Relaxed structures: amorphous SiO2/HfO2 with an oxide layer of 50% V and 50% Yb

Each slab has the added oxide between SiO2 below and HfO2 above. Learned potentials melted, quenched and relaxed it. DFT then relaxed only its middle, for up to 12 steps.

A slab (Hf24O112Si24V4Yb4), relaxed in r2SCAN:
168
Lattice="10.5 0 0 0 10.5 0 0 0 30" pbc="T T F"
O 2.17 0.05 5.531
O 9.89 1.242 5.49
O 4.675 0.869 5.556
O 7.197 1.579 5.733
O 4.207 8.718 5.892
O 5.341 3.475 6.011
Si 0.76 0.581 6.183
Si 3.661 10.243 6.16
Si 5.706 1.906 6.276
O 4.379 6.017 6.27
O 2.787 3.875 6.372
Si 8.631 1.666 6.483
Si 4.265 4.461 6.725
Si 4.683 7.5 6.883
O 0.191 9.733 6.89
O 0.354 4.46 7.041
O 1.183 1.843 7.108
O 8.65 3.185 7.072
O 6.298 7.531 7.144
Si 1.56 3.396 7.32
O 8.454 5.859 7.447
O 8.646 0.603 7.726
Si 9.352 4.511 7.676
O 3.704 10.429 7.786
O 5.608 1.663 7.893
Si 7.62 7.162 8.031
O 8.622 8.437 8.028
Si 9.533 9.768 8.032
O 3.813 7.754 8.238
O 4.452 4.374 8.349
Si 4.726 0.668 8.816
O 2.054 3.38 8.865
O 9.582 4.357 9.272
O 10.244 9.79 9.444
Si 3.251 4.313 9.462
O 2.725 5.83 9.621
O 7.255 6.864 9.601
O 5.579 10.031 9.618
Si 3.514 7.241 9.723
O 3.976 1.468 9.973
O 2.551 8.258 10.507
O 4.867 7.095 10.593
Si 9.268 4.126 10.811
O 7.7 3.636 10.942
Si 6.44 7.276 10.945
O 3.705 3.884 10.977
Si 0.095 10.066 10.966
O 1.424 0.435 11.101
Si 5.98 10.194 11.195
O 6.828 1.076 11.292
O 10.2 2.909 11.39
O 6.773 8.8 11.455
O 9.35 0.389 11.614
O 9.642 5.406 11.722
Yb 3.125 1.195 11.769
O 0.306 8.664 11.771
Si 7.065 2.524 11.935
Si 1.817 8.087 11.951
O 6.702 6.348 12.236
O 1.565 6.444 12.185
O 4.777 10.332 12.316
Si 9.725 1.742 12.411
O 5.638 3.02 12.511
Si 4.313 3.952 12.476
O 8.28 2.349 13.074
V 0.169 5.935 13.142
O 2.66 8.797 13.094
O 4.515 5.361 13.188
O 3.163 3.081 13.32
O 0.3 1.38 13.535
Si 5.981 6.02 13.681
O 8.928 6.333 13.883
O 0.565 4.453 14.06
Yb 4.396 9.055 14.229
O 9.3 9.222 14.213
O 0.553 7.196 14.28
O 6.805 4.896 14.485
O 5.601 7.374 14.512
V 2.152 3.793 14.73
V 9.325 7.695 14.948
Yb 8.623 4.106 15.068
Hf 10.275 0.359 15.198
O 9.418 2.117 15.7
O 1.691 2.542 15.674
O 2.96 4.784 15.78
O 5.647 9.956 15.826
O 3.128 8.628 15.957
O 1.484 0.035 16.104
O 8.084 7.88 16.227
O 10.498 8.207 16.321
O 9.403 5.573 16.437
O 8.976 10.386 16.702
V 1.699 8.481 16.861
O 4.216 1.416 16.956
Yb 5.991 7.977 16.965
Si 5.373 0.327 17.179
O 8.083 3.599 17.181
O 4.807 6.442 17.342
Hf 2.272 1.484 17.454
Hf 8.811 1.697 17.645
O 1.932 6.996 17.688
Si 9.088 4.779 17.797
Hf 9.165 8.735 17.884
O 6.734 0.816 18.004
Hf 3.712 5.009 17.959
O 0.267 1.416 18.107
O 4.8 9.65 18.185
O 2.433 3.303 18.266
O 0.948 9.241 18.322
O 10.396 4.132 18.45
O 5.254 3.984 18.604
O 7.396 8.065 18.767
O 8.165 5.289 19.054
O 9.8 7.354 19.198
O 2.545 0.607 19.295
O 8.998 10.345 19.319
O 8.165 2.367 19.551
O 2.692 5.513 19.572
Hf 1.256 3.994 19.843
Hf 1.386 7.32 19.75
Hf 0.508 0.355 19.854
Hf 6.675 3.843 19.853
O 3.099 8.326 20.002
Hf 4.017 9.923 20.039
Hf 7.236 0.603 20.143
Hf 8.051 6.92 20.243
O 5.896 2.038 20.586
O 0.688 2.197 20.614
O 0.486 5.678 20.635
O 5.961 9.536 20.569
O 6.457 5.693 20.656
O 0.631 9.061 20.69
O 4.326 0.396 22.198
O 9.577 0.393 22.191
O 4.335 3.889 22.197
O 9.586 3.882 22.193
O 4.328 7.398 22.201
O 9.58 7.393 22.193
O 1.605 0.393 22.392
O 6.854 0.392 22.393
O 1.614 3.89 22.385
O 6.863 3.891 22.385
O 1.607 7.392 22.392
O 6.855 7.393 22.394
Hf 0.492 2.142 22.677
Hf 5.742 2.143 22.68
Hf 0.497 5.638 22.676
Hf 5.746 5.64 22.681
Hf 0.491 9.143 22.678
Hf 5.74 9.144 22.686
Hf 3.075 0.394 23.782
Hf 8.327 0.391 23.778
Hf 3.079 3.89 23.779
Hf 8.331 3.887 23.776
Hf 3.077 7.393 23.782
Hf 8.33 7.39 23.778
O 9.625 5.637 24.144
O 9.621 9.142 24.148
O 1.928 2.146 24.207
O 4.37 2.143 24.154
O 7.18 2.144 24.206
O 9.62 2.137 24.151
O 1.934 5.64 24.205
O 4.374 5.641 24.15
O 7.186 5.639 24.206
O 1.928 9.143 24.205
O 4.369 9.148 24.158
O 7.181 9.142 24.208

A slab (Hf24O112Si24V4Yb4), relaxed in r2SCAN:
168
Lattice="10.5 0 0 0 10.5 0 0 0 30" pbc="T T F"
O 2.688 8.373 5.422
O 8.114 7.74 5.519
O 5.634 8.903 5.462
O 0.233 7.231 5.744
O 8.917 5.226 5.755
O 9.83 2.774 5.967
O 2.514 5.866 6.092
Si 4.132 8.754 6.124
O 1.936 1.716 6.243
O 7.098 3.295 6.171
Si 9.237 6.753 6.182
Si 1.753 7.309 6.27
Si 7.04 8.724 6.266
O 4.581 2.198 6.432
O 4.945 4.82 6.413
Si 8.638 3.799 6.468
O 7.721 10.191 6.485
O 3.812 10.216 6.732
O 10.269 0.332 6.839
Si 0.407 1.832 6.794
Si 5.612 3.394 6.836
Si 3.354 1.25 6.944
Si 3.883 5.871 6.987
O 4.424 7.41 7.012
Si 8.854 0.055 7.598
O 9.16 6.843 7.805
O 6.888 8.104 7.788
O 1.863 7.658 7.889
O 8.757 3.938 8.095
O 0.353 2.418 8.332
O 8.46 1.379 8.448
O 5.71 3.415 8.44
O 3.043 1.366 8.512
O 3.432 5.638 8.542
O 9.001 9.326 8.642
Si 8.254 7.881 8.66
Si 9.342 2.672 8.926
Si 2.546 6.866 9.167
O 3.583 7.988 9.853
Si 5.58 2.979 9.976
Si 2.941 1.476 10.102
O 8.054 7.341 10.139
O 1.478 6.204 10.179
O 6.552 1.734 10.426
O 9.482 3.228 10.415
O 4.105 2.536 10.498
O 5.968 4.36 10.696
O 5.677 9.737 10.669
O 3.188 10.492 10.671
O 1.568 1.898 10.844
Si 4.104 9.189 10.782
Yb 0.078 4.927 11.149
Si 6.58 0.412 11.355
O 8.106 10.326 11.664
Si 5.974 5.089 12.098
Yb 8.076 7.437 12.142
O 4.961 6.353 12.225
O 3.99 8.757 12.347
Si 1.03 2.101 12.373
O 0.726 3.635 12.635
O 7.423 5.497 12.573
O 10.051 6.507 12.624
O 10.283 1.057 12.752
O 6.05 0.91 12.856
Si 9.152 10.436 12.939
O 5.164 3.943 13.072
Si 5.014 7.741 13.09
O 9.831 8.944 13.134
O 6.496 8.285 13.233
O 2.263 1.628 13.382
Si 0.019 7.54 13.758
O 1.601 7.46 14.068
O 8.165 0.134 14.245
Si 6.695 0.867 14.359
O 4.293 7.518 14.536
Hf 3.389 0.859 14.695
V 4.748 4.133 14.708
O 2.699 9.609 14.878
O 7.179 2.289 15.041
O 3.434 5.085 15.035
Si 2.826 8.017 14.971
O 9.751 7.302 15.175
O 5.404 0.359 15.274
O 6.198 5.021 15.325
O 4.392 2.642 15.486
O 1.46 3.518 16.416
O 8.728 4.539 16.399
O 2.596 1.1 16.613
Hf 8.344 2.622 16.594
O 2.739 7.606 16.559
O 10.154 1.644 16.779
Hf 9.562 6.243 16.796
V 6.489 5.325 16.992
Yb 2.712 5.197 17.13
V 1.276 2.132 17.262
O 7.443 6.829 17.298
Yb 4.928 1.453 17.358
O 0.791 5.886 17.388
O 7.151 1.104 17.465
O 4.98 5.697 17.502
O 6.708 3.723 17.821
O 3.667 3.15 18.163
Hf 2.88 8.392 18.41
O 4.187 9.96 18.382
O 9.102 9.274 18.683
O 8.744 2.622 18.778
O 3.049 6.446 18.898
O 1.334 9.359 18.945
Hf 8.133 0.484 19.049
O 1.162 2.554 19.02
O 9.214 6.414 18.973
Hf 7.59 7.806 19.161
O 5.437 1.662 19.598
O 6.67 9.637 19.613
Hf 6.944 3.195 19.879
O 6.125 6.852 19.884
Hf 3.729 2.879 20.082
O 10.086 0.754 20.182
O 5.358 4.283 20.225
Hf 10.4 9.313 20.245
Hf 10.049 2.796 20.267
Hf 4.361 6.119 20.312
Hf 4.75 10.139 20.285
O 0.357 4.728 20.466
V 10.073 6.215 20.517
O 3.749 8.3 20.479
O 0.76 7.407 20.577
O 3.255 0.987 20.796
O 7.804 1.456 20.785
O 8.352 4.31 20.788
O 3.007 4.574 20.858
O 8.714 7.957 20.854
O 4.41 2.791 22.41
O 9.661 2.784 22.412
O 4.416 6.284 22.41
O 9.665 6.286 22.41
O 4.415 9.781 22.413
O 9.664 9.783 22.412
O 1.885 2.784 22.607
O 7.135 2.785 22.606
O 1.891 6.287 22.602
O 7.14 6.286 22.609
O 1.888 9.785 22.608
O 7.138 9.784 22.604
Hf 3.001 1.035 22.896
Hf 8.252 1.035 22.896
Hf 3.004 4.536 22.894
Hf 8.252 4.535 22.895
Hf 3.007 8.036 22.896
Hf 8.257 8.035 22.897
Hf 0.415 2.784 23.996
Hf 5.665 2.785 23.994
Hf 0.422 6.285 23.991
Hf 5.669 6.285 23.996
Hf 0.419 9.782 23.996
Hf 5.672 9.783 23.994
O 1.565 1.034 24.423
O 4.375 1.04 24.365
O 6.815 1.033 24.419
O 9.624 1.036 24.369
O 1.566 4.535 24.417
O 4.372 4.538 24.37
O 6.814 4.534 24.42
O 9.625 4.538 24.366
O 1.572 8.033 24.419
O 4.38 8.034 24.37
O 6.821 8.036 24.421
O 9.631 8.036 24.369

A slab (Hf24O112Si24V4Yb4), relaxed in r2SCAN:
168
Lattice="10.5 0 0 0 10.5 0 0 0 30" pbc="T T F"
O 8.064 9.692 5.43
O 6.904 7.275 5.671
O 8.141 2.042 5.872
O 1.685 6.778 5.941
O 9.667 7.594 5.946
O 1.143 9.414 5.935
O 4.306 6.373 6.068
Si 8.178 8.204 6.135
O 1.596 1.596 6.249
O 2.412 4.269 6.309
Si 8.206 0.493 6.425
Si 0.683 7.931 6.469
O 10.346 3.455 6.624
Si 2.838 5.842 6.595
Si 5.647 7.048 6.724
Si 0.858 0.258 6.817
O 9.749 0.4 6.939
Si 1.409 3.101 6.882
Si 8.802 3.103 6.948
O 8.108 4.556 7.123
O 6.993 0.261 7.52
O 5.395 8.51 7.453
O 7.948 8.412 7.756
O 6.148 6.028 7.872
O 0.767 7.976 8.099
O 2.857 6.079 8.189
Si 6.639 9.309 8.188
O 8.52 2.298 8.345
O 1.36 10.481 8.34
Si 7.375 5.182 8.44
O 1.627 2.932 8.469
Si 0.899 9.18 9.19
O 8.37 6.145 9.26
O 6.852 3.969 9.374
Si 7.804 2.73 9.805
Si 2.93 5.846 9.816
O 6.425 9.37 9.764
Si 2.327 3.068 9.898
O 10.037 9.442 9.942
O 3.399 4.304 9.976
O 2.079 8.616 10.14
O 2.906 1.707 10.454
O 4.106 6.917 10.5
O 6.851 1.791 10.682
O 1.04 3.53 10.707
O 8.95 3.345 10.81
O 1.677 6.055 10.849
Si 8.224 6.493 10.816
O 4.057 10.003 10.835
Si 3.439 8.528 11.02
O 8.142 8.09 11.208
O 6.838 5.851 11.357
O 9.67 6.258 11.396
Si 6.765 9.314 11.382
Si 9.367 9.3 11.388
Si 10.308 3.243 11.646
O 8.183 10.325 11.551
Si 3.6 0.866 11.662
Si 5.417 6.494 11.878
O 5.75 8.059 11.926
Si 0.587 5.981 12.085
O 4.761 1.866 12.236
Si 6.382 1.432 12.253
O 0.01 1.773 12.301
O 6.035 10.341 12.403
O 3.119 8.201 12.531
O 10.408 9.107 12.53
O 0.117 4.48 12.738
O 2.451 0.388 12.751
O 4.743 5.595 12.966
O 7.391 1.925 13.38
O 0.92 6.827 13.389
O 2.243 2.981 13.604
Hf 1.623 8.906 13.551
V 1.12 1.711 13.709
O 0.795 0.16 14.625
O 10.466 2.559 14.733
Yb 4.097 4.439 14.743
Yb 0.877 4.558 14.967
Yb 8.521 1.42 15.132
O 5.18 2.576 15.215
O 2.553 5.819 15.249
O 2.265 8.796 15.39
O 7.97 9.781 15.414
O 7.734 3.399 15.774
O 2.433 3.492 16.003
V 6.268 2.965 16.445
O 5.292 4.632 16.587
Hf 1.192 10.12 16.612
O 6.885 1.143 16.701
O 5.768 8.632 16.661
Yb 2.218 7.185 16.781
V 7.031 9.802 16.814
O 10.079 0.987 16.898
O 2.515 1.044 17.014
O 0.045 4.836 17.046
O 0.259 8.311 16.957
Si 2.586 2.607 17.291
O 2.922 9.05 18.044
O 8.219 9.322 18.088
O 3.755 3.134 18.292
O 3.678 6.439 18.266
O 1.337 2.918 18.401
O 6.431 3.259 18.368
Hf 5.049 4.833 18.621
O 1.081 6.54 18.608
O 6.164 6.604 18.593
Hf 4.876 8.307 18.588
V 10.382 4.914 18.733
O 5.821 10.044 18.7
Hf 10.284 1.533 18.791
O 0.628 10.109 18.789
Hf 10.172 8.186 18.876
O 9.142 6.163 19.012
O 9.326 3.52 19.192
O 8.575 1.13 19.678
Hf 7.413 2.83 20.026
Hf 2.381 9.883 19.959
Hf 7.317 10.016 19.973
O 3.38 1.078 20.078
Hf 2.585 2.857 20.124
Hf 2.492 6.469 20.074
Hf 7.451 6.701 20.097
O 3.639 4.748 20.23
O 3.582 8.222 20.295
O 8.686 8.354 20.276
O 0.963 4.772 20.352
O 6.512 4.769 20.434
O 0.905 1.479 20.526
O 0.992 8.214 20.49
O 6.172 8.254 20.503
O 6.292 1.312 20.596
O 2.147 3.024 22.144
O 2.151 6.52 22.143
O 7.402 6.514 22.148
O 2.147 10.018 22.143
O 7.403 3.021 22.152
O 7.396 10.024 22.15
O 4.872 3.02 22.337
O 10.123 3.025 22.348
O 4.875 6.52 22.345
O 10.124 6.524 22.34
O 4.871 10.023 22.346
O 10.117 10.021 22.335
Hf 0.733 1.27 22.624
Hf 5.987 1.273 22.635
Hf 0.738 4.775 22.629
Hf 5.989 4.77 22.631
Hf 0.737 8.274 22.625
Hf 5.985 8.272 22.632
Hf 3.399 3.02 23.728
Hf 8.651 3.022 23.738
Hf 3.399 6.519 23.731
Hf 8.652 6.521 23.733
Hf 3.396 10.02 23.73
Hf 8.65 10.02 23.732
O 2.1 1.27 24.096
O 7.353 1.275 24.111
O 2.102 4.776 24.106
O 7.354 4.77 24.11
O 2.104 8.273 24.1
O 7.356 8.27 24.102
O 4.542 1.275 24.156
O 9.795 1.266 24.152
O 4.544 4.766 24.151
O 9.797 4.776 24.157
O 4.545 8.27 24.156
O 9.798 8.273 24.153

A slab (Hf24O112Si24V4Yb4), relaxed in r2SCAN:
168
Lattice="10.5 0 0 0 10.5 0 0 0 30" pbc="T T F"
O 3.106 8.949 5.389
O 0.48 10.253 5.419
O 5.95 8.423 5.541
O 4.925 0.256 5.87
O 8.492 9.428 5.977
O 8.967 1.576 6.119
Si 4.584 9.181 6.067
Si 1.683 9.349 6.113
O 7.892 6.78 6.216
Si 9.61 0.079 6.297
Si 7.364 8.308 6.385
O 0.907 7.991 6.506
O 6.48 2.259 6.633
O 8.209 4.13 6.809
O 10.202 5.732 6.928
Si 8.014 2.541 7.041
Si 5.309 1.259 7.074
Si 8.597 5.654 7.16
O 3.987 2.076 7.443
O 2.145 10.183 7.425
Si 0.682 6.831 7.584
O 4.511 8.769 7.662
O 10.131 0.107 7.854
O 2.105 6.207 7.956
O 7.072 8.589 7.968
O 5.833 0.377 8.337
Si 1.116 0.447 8.418
O 1.533 2.036 8.403
O 8.243 2.182 8.613
Si 3.064 2.583 8.641
Si 5.747 9.278 8.607
O 3.358 4.165 8.708
O 8.265 6.064 8.709
O 0.012 7.313 8.989
Si 2.675 5.5 9.276
O 1.585 10.225 9.807
Si 9.157 6.714 9.877
O 3.865 2.156 9.996
Si 8.739 1.645 10.068
O 3.888 6.113 10.19
O 5.673 9.339 10.229
O 7.813 0.383 10.438
O 10.276 1.219 10.405
O 6.314 3.82 10.376
O 1.429 5.278 10.373
O 8.821 8.005 10.805
Si 5.053 2.842 10.891
O 8.698 5.477 10.94
O 8.645 2.903 11.056
Si 6.409 0 11.162
Si 0.858 0.241 11.152
Si 7.716 4.201 11.208
O 5.689 1.459 11.491
Si 4.054 5.579 11.733
O 4.275 3.931 11.869
Si 1.169 5.629 11.997
O 0.126 9.586 11.966
Si 9.739 8.257 12.14
O 1.943 0.906 12.162
O 0.241 6.976 12.17
O 2.684 5.974 12.503
O 5.243 6.346 12.501
O 6.698 9.755 12.558
O 7.28 4.133 12.793
O 0.591 4.455 12.9
O 7.932 1.231 13.318
O 8.826 8.6 13.457
Si 2.582 0.83 13.67
O 4.145 0.3 13.838
V 7.565 2.82 13.956
V 7.824 10.03 14.01
Si 5.072 6.65 14.097
O 4.415 8.146 14.249
O 2.51 2.362 14.25
O 1.711 10.311 14.549
Yb 0.568 3.362 14.665
O 6.591 6.786 14.705
Si 4.781 9.633 14.826
O 6.193 2.74 14.917
O 8.936 3.206 14.851
O 4.306 5.475 14.853
Yb 4.215 3.427 15.128
O 6.383 9.819 15.063
O 1.365 7.339 15.223
O 8.879 0.021 15.293
O 9.29 6.268 15.266
V 7.694 6.557 16.021
Hf 2.048 9.052 16.026
V 0.286 6.407 16.158
O 0.847 4.754 16.33
O 3.982 9.64 16.263
O 0.363 2.265 16.63
O 7.361 5.242 16.939
O 7.793 8.009 16.938
O 3.669 3.083 17.042
O 0.554 9.822 17.032
Hf 9.483 0.865 17.053
O 7.832 1.786 17.34
O 10.425 7.184 17.587
O 2.401 8.003 17.841
Hf 0.654 3.491 18.214
Yb 7.635 3.465 18.577
O 9.519 4.603 18.657
O 2.213 4.893 18.665
O 5.652 7.504 18.659
O 9.147 9.857 18.682
O 5.763 10.037 18.728
Hf 7.312 8.654 18.777
Hf 0.703 8.874 18.843
Hf 3.809 3.553 18.906
O 5.673 4.262 18.856
Hf 4.034 8.725 18.889
O 2.391 10.108 18.907
O 9.933 1.907 18.981
O 1.953 2.475 19.394
O 7.957 7.187 19.897
O 4.296 1.897 20.029
O 7.448 1.875 20.15
O 0.53 7.246 20.097
Yb 5.792 5.924 20.184
O 3.652 7.333 20.226
Hf 5.853 0.698 20.339
Hf 9.118 0.671 20.295
Hf 9.354 5.799 20.295
Hf 2.192 5.979 20.339
Hf 2.495 0.862 20.36
O 7.663 4.711 20.738
O 7.504 9.846 20.749
O 0.52 10.179 20.656
O 0.552 4.701 20.849
O 3.889 4.724 20.767
O 4.098 9.948 20.781
O 2.283 0.617 22.411
O 5.784 0.617 22.415
O 9.284 0.618 22.414
O 2.285 5.869 22.42
O 5.784 5.865 22.417
O 9.287 5.869 22.417
O 2.288 3.341 22.609
O 5.786 3.338 22.611
O 9.287 3.342 22.614
O 2.287 8.59 22.612
O 5.787 8.588 22.609
O 9.286 8.59 22.611
Hf 0.537 4.457 22.902
Hf 4.037 4.455 22.9
Hf 7.537 4.453 22.899
Hf 0.535 9.704 22.895
Hf 4.038 9.702 22.894
Hf 7.538 9.704 22.898
Hf 2.287 1.866 23.997
Hf 5.786 1.866 24
Hf 9.286 1.866 24
Hf 2.285 7.119 24.005
Hf 5.786 7.117 24.001
Hf 9.286 7.118 24.002
O 0.536 0.571 24.367
O 4.036 0.571 24.365
O 7.537 0.57 24.372
O 0.539 3.012 24.424
O 4.036 3.012 24.425
O 7.535 3.012 24.426
O 0.535 5.823 24.376
O 4.038 5.821 24.373
O 7.537 5.822 24.37
O 0.535 8.265 24.424
O 4.037 8.264 24.425
O 7.534 8.263 24.425

A slab (Hf24O112Si24V4Yb4), relaxed in r2SCAN:
168
Lattice="10.5 0 0 0 10.5 0 0 0 30" pbc="T T F"
O 5.563 3.87 5.487
O 8.309 4.967 5.501
O 2.836 3.386 5.721
O 0.028 6.51 5.76
O 0.514 9.245 5.876
O 0.252 3.848 5.984
O 1.137 1.319 6.179
Si 7.028 4.199 6.189
Si 9.777 5.136 6.223
O 6.629 0.207 6.381
O 9.182 0.542 6.4
O 7.637 2.713 6.397
Si 4.324 3.213 6.363
O 4.456 1.588 6.492
Si 1.472 2.885 6.457
O 4.326 9.26 6.54
Si 0.607 7.782 6.591
Si 0.201 0.11 6.712
Si 5.103 0.162 6.933
Si 7.81 1.194 6.897
O 2.194 7.564 6.909
O 6.644 5.121 7.484
Si 3.623 8.075 7.479
O 4.559 6.758 7.693
O 4.365 4.037 7.785
O 9.522 5.233 7.81
O 10.154 7.907 7.914
O 1.792 2.909 8.049
Si 5.218 5.362 8.252
O 0.399 10.289 8.333
O 5.194 0.178 8.541
O 7.838 1.337 8.498
Si 0.647 4.228 8.685
O 3.38 8.829 8.905
Si 10.381 8.952 9.146
O 1.576 5.3 9.521
O 10.238 3.411 9.699
Si 4.37 9.824 9.723
O 5.542 5.259 9.802
O 8.946 8.995 9.811
Si 7.351 1.647 10.002
O 0.994 8.937 10.35
O 7.764 3.155 10.356
O 5.809 1.566 10.575
O 5.46 9.064 10.589
O 3.199 0.029 10.667
Si 9.171 3.76 10.854
Si 2.081 5.384 11.11
O 8.103 0.692 11.162
O 8.836 5.285 11.201
Yb 7.446 8.973 11.166
Si 5.086 5.111 11.32
Si 1.811 9.97 11.288
O 3.643 5.851 11.352
O 0.932 0.782 11.775
O 1.873 3.968 11.8
O 4.751 3.6 11.865
O 1.266 6.538 11.913
Si 5.419 2.103 12.079
O 9.771 2.941 12.118
O 6.308 5.544 12.232
Si 7.898 5.898 12.414
O 7.917 7.479 12.446
O 2.012 9.034 12.65
Si 7.836 0.897 12.816
Si 0.031 1.692 12.764
O 4.27 1.412 12.927
O 6.834 2.157 12.932
Si 1.276 7.631 13.08
Yb 2.905 2.949 13.247
O 7.143 10.027 13.26
O 9.3 0.915 13.51
O 8.548 5.323 13.763
O 10.347 7.787 13.756
O 1.003 2.082 14.038
O 2.236 7.266 14.438
O 4.372 9.237 14.528
Hf 9.338 6.618 15.007
Yb 6.425 9.096 15.05
O 3.114 3.993 15.073
V 2.869 8.851 15.1
O 1.825 10.184 15.278
O 5.596 5.659 15.374
O 7.62 7.473 15.415
O 0.19 5.232 15.695
Hf 0.751 1.294 15.922
O 7.499 2.249 16.274
O 9.597 0.387 16.51
O 8.282 5.376 16.499
V 6.565 6.217 16.514
O 10.134 2.887 16.645
V 3.387 3.45 16.675
Yb 1.778 6.315 16.678
O 3.08 8.236 16.702
O 7.047 10.123 16.734
O 10.464 7.59 16.831
Si 8.087 0.871 16.902
O 2.235 2.114 16.924
O 4.967 2.914 16.881
V 9.795 4.431 17.141
O 5.858 7.75 17.07
O 3.149 4.87 17.594
Hf 6.764 3.166 17.927
O 6.002 5.156 18.036
O 0.613 4.962 18.171
O 7.959 1.36 18.481
O 1.481 9.921 18.45
O 4.869 10.074 18.502
O 8.573 4.184 18.561
Hf 10.455 8.47 18.589
Hf 6.591 8.786 18.711
O 8.605 9.279 18.724
Hf 3.29 8.804 18.756
O 1.897 7.262 18.852
O 5.83 2.402 19.469
O 4.705 7.59 19.477
O 7.193 7.056 19.552
O 10.08 6.937 19.81
O 10.263 1.672 19.887
O 3.08 1.804 19.898
Hf 5.156 5.71 19.892
Hf 1.343 5.638 20.01
Hf 8.739 0.412 20.063
Hf 1.45 0.733 20.071
Hf 4.807 0.891 20.071
Hf 8.524 5.61 20.08
O 3.281 4.998 20.422
O 10.356 9.706 20.535
O 3.159 9.77 20.533
O 6.711 10.036 20.451
O 10.274 4.571 20.634
O 6.756 4.675 20.607
O 1.496 0.563 22.158
O 5.001 0.561 22.157
O 8.499 0.565 22.158
O 1.505 5.814 22.171
O 5.004 5.813 22.171
O 8.506 5.818 22.177
O 1.5 3.287 22.362
O 5.003 3.286 22.359
O 8.502 3.29 22.366
O 1.504 8.534 22.355
O 5.002 8.532 22.355
O 8.503 8.537 22.363
Hf 6.752 9.65 22.641
Hf 3.253 9.65 22.637
Hf 10.254 9.652 22.639
Hf 3.252 4.402 22.651
Hf 6.752 4.404 22.656
Hf 10.253 4.405 22.659
Hf 1.499 1.812 23.746
Hf 5 1.812 23.744
Hf 8.499 1.812 23.747
Hf 1.506 7.067 23.753
Hf 5.003 7.066 23.754
Hf 8.505 7.069 23.759
O 3.251 0.519 24.109
O 6.749 0.517 24.114
O 10.248 0.517 24.114
O 3.256 5.771 24.126
O 6.753 5.771 24.131
O 10.261 5.771 24.134
O 3.25 2.96 24.175
O 6.749 2.959 24.178
O 10.25 2.959 24.18
O 3.254 8.216 24.174
O 6.752 8.214 24.175
O 10.257 8.215 24.173
